Relaxed crystal structures

Li4CaN3H3 (Imm2), relaxed in r2SCAN:
{"group": "Imm2", "cell": {"a": 3.785, "b": 11.403, "c": 4.863}, "sites": [["Li", "4d", 0, 0.3072, 0], ["Li", "4d", 0, 0.3269, 0.5021], ["Ca", "2a", 0, 0, 0.5643], ["N", "2b", 0, 0.5, 0.3207], ["N", "4d", 0, 0.179, 0.2894], ["H", "2b", 0, 0.5, 0.5319], ["H", "4d", 0, 0.1158, 0.1378]]}

Ca2NH (R-3m), relaxed in r2SCAN:
{"group": "R-3m", "cell": {"a": 3.557, "c": 17.481}, "sites": [["Ca", "6c", 0, 0, 0.2624], ["N", "3a", 0, 0, 0], ["H", "3b", 0, 0, 0.5]]}

Ca3NH3 (Pm-3m), relaxed in r2SCAN:
{"group": "Pm-3m", "cell": {"a": 4.842}, "sites": [["Ca", "3d", 0.5, 0, 0], ["N", "1a", 0, 0, 0], ["H", "3c", 0, 0.5, 0.5]]}

CaIrInH6 (F-43m), relaxed in r2SCAN:
{"group": "F-43m", "cell": {"a": 7.555}, "sites": [["Ca", "4c", 0.25, 0.25, 0.25], ["In", "4d", 0.75, 0.75, 0.75], ["Ir", "4a", 0, 0, 0], ["H", "24f", 0.2222, 0, 0]]}

CaMgNH (P3m1), relaxed in r2SCAN:
{"group": "P3m1", "cell": {"a": 3.424, "c": 5.487}, "sites": [["Ca", "1a", 0, 0, 0], ["N", "1b", "1/3", "2/3", 0.248], ["Mg", "1c", "2/3", "1/3", 0.4044], ["H", "1c", "2/3", "1/3", 0.7551]]}

Rb2CaAu2H2 (I4/mmm), relaxed in r2SCAN:
{"group": "I4/mmm", "cell": {"a": 4.693, "c": 17.168}, "sites": [["Ca", "2a", 0, 0, 0], ["H", "4c", 0, 0.5, 0], ["Au", "4e", 0, 0, 0.1731], ["Rb", "4e", 0, 0, 0.3736]]}

Li2CaNH (P3m1), relaxed in r2SCAN:
{"group": "P3m1", "cell": {"a": 3.566, "c": 5.664}, "sites": [["Ca", "1a", 0, 0, 0], ["N", "1b", "1/3", "2/3", 0.1936], ["Li", "1c", "2/3", "1/3", 0.3068], ["Li", "1b", "1/3", "2/3", 0.532], ["H", "1c", "2/3", "1/3", 0.669]]}

BaCaNH (R3m), relaxed in PBE0:
{"group": "R3m", "cell": {"a": 3.739, "c": 19.456}, "sites": [["N", "3a", 0, 0, 0], ["Ca", "3a", 0, 0, 0.2688], ["H", "3a", 0, 0, 0.5232], ["Ba", "3a", 0, 0, 0.7437]]}
